Relaxed crystal structures

CsZnAuSe2 (Cmme), relaxed in r2SCAN+rVV10:
{"group": "Cmme", "cell": {"a": 6.248, "b": 13.607, "c": 6.625}, "sites": [["Cs", "4g", 0, 0.25, 0.2733], ["Zn", "4a", 0.25, 0, 0], ["Au", "4d", 0, 0, 0.5], ["Se", "8m", 0, 0.1037, 0.8002]]}

CsTaSe3 (P63/mmc), relaxed in r2SCAN+rVV10:
{"group": "P6_3/mmc", "cell": {"a": 7.524, "c": 6.054}, "sites": [["Cs", "2d", "1/3", "2/3", 0.75], ["Ta", "2a", 0, 0, 0], ["Se", "6h", 0.1604, 0.3208, 0.25]]}

CsInSn2Se6 (P1), relaxed in r2SCAN+rVV10:
{"group": "P1", "cell": {"a": 6.91, "b": 6.996, "c": 6.966, "alpha": 100.45, "beta": 100.63, "gamma": 99.19}, "sites": [["Cs", "1a", 0, 0, 0], ["In", "1a", 0.4695, 0.6069, 0.1845], ["Sn", "1a", 0.1932, 0.4708, 0.6016], ["Sn", "1a", 0.6174, 0.1821, 0.4558], ["Se", "1a", 0.4316, 0.7471, 0.8613], ["Se", "1a", 0.8733, 0.4312, 0.7408], ["Se", "1a", 0.7563, 0.8681, 0.4355], ["Se", "1a", 0.5653, 0.2614, 0.1137], ["Se", "1a", 0.1161, 0.5607, 0.2657], ["Se", "1a", 0.2836, 0.127, 0.5671]]}

Cs2ThUSe6 (Fm-3m), relaxed in r2SCAN+rVV10:
{"group": "Fm-3m", "cell": {"a": 11.062}, "sites": [["Cs", "8c", 0.25, 0.25, 0.25], ["U", "4a", 0, 0, 0], ["Th", "4b", 0.5, 0.5, 0.5], ["Se", "24e", 0.2414, 0, 0]]}

CsPd2AuSe4 (Cmmm), relaxed in r2SCAN+rVV10:
{"group": "Cmmm", "cell": {"a": 6.129, "b": 11.448, "c": 6.863}, "sites": [["Cs", "2d", 0, 0, 0.5], ["Au", "2b", 0.5, 0, 0], ["Pd", "4e", 0.25, 0.25, 0], ["Se", "8n", 0, 0.337, 0.2396]]}

CsTlSn2Se6 (P1), relaxed in r2SCAN+rVV10:
{"group": "P1", "cell": {"a": 6.905, "b": 7.039, "c": 6.991, "alpha": 100.53, "beta": 100.75, "gamma": 98.85}, "sites": [["Cs", "1a", 0, 0, 0], ["Tl", "1a", 0.468, 0.6085, 0.1794], ["Sn", "1a", 0.1888, 0.4722, 0.5951], ["Sn", "1a", 0.6171, 0.1835, 0.4538], ["Se", "1a", 0.4278, 0.7505, 0.8474], ["Se", "1a", 0.8709, 0.4338, 0.7364], ["Se", "1a", 0.7605, 0.8735, 0.4381], ["Se", "1a", 0.5619, 0.2525, 0.1091], ["Se", "1a", 0.1027, 0.5537, 0.2574], ["Se", "1a", 0.2846, 0.1318, 0.5674]]}

CsThPaSe5 (Amm2), relaxed in r2SCAN+rVV10:
{"group": "Amm2", "cell": {"a": 5.498, "b": 5.661, "c": 17.698}, "sites": [["Cs", "2b", 0.5, 0, 0.5], ["Th", "2a", 0, 0, 0.1633], ["Pa", "2a", 0, 0, 0.8485], ["Se", "2a", 0, 0, -0.0013], ["Se", "2a", 0, 0, 0.69], ["Se", "2a", 0, 0, 0.3344], ["Se", "2b", 0.5, 0, 0.143], ["Se", "2b", 0.5, 0, 0.8476]]}

CsTh2Se6 (Immm), relaxed in r2SCAN+rVV10:
{"group": "Immm", "cell": {"a": 4.24, "b": 5.561, "c": 23.378}, "sites": [["Cs", "2c", 0.5, 0.5, 0], ["Th", "4j", 0.5, 0, 0.1814], ["Se", "4i", 0, 0, 0.2706], ["Se", "8l", 0, 0.2456, 0.1115]]}

CsPaSe3 (P63/mmc), relaxed in r2SCAN+rVV10:
{"group": "P6_3/mmc", "cell": {"a": 7.606, "c": 7.13}, "sites": [["Cs", "2d", "1/3", "2/3", 0.75], ["Pa", "2a", 0, 0, 0], ["Se", "6h", 0.1625, 0.325, 0.25]]}
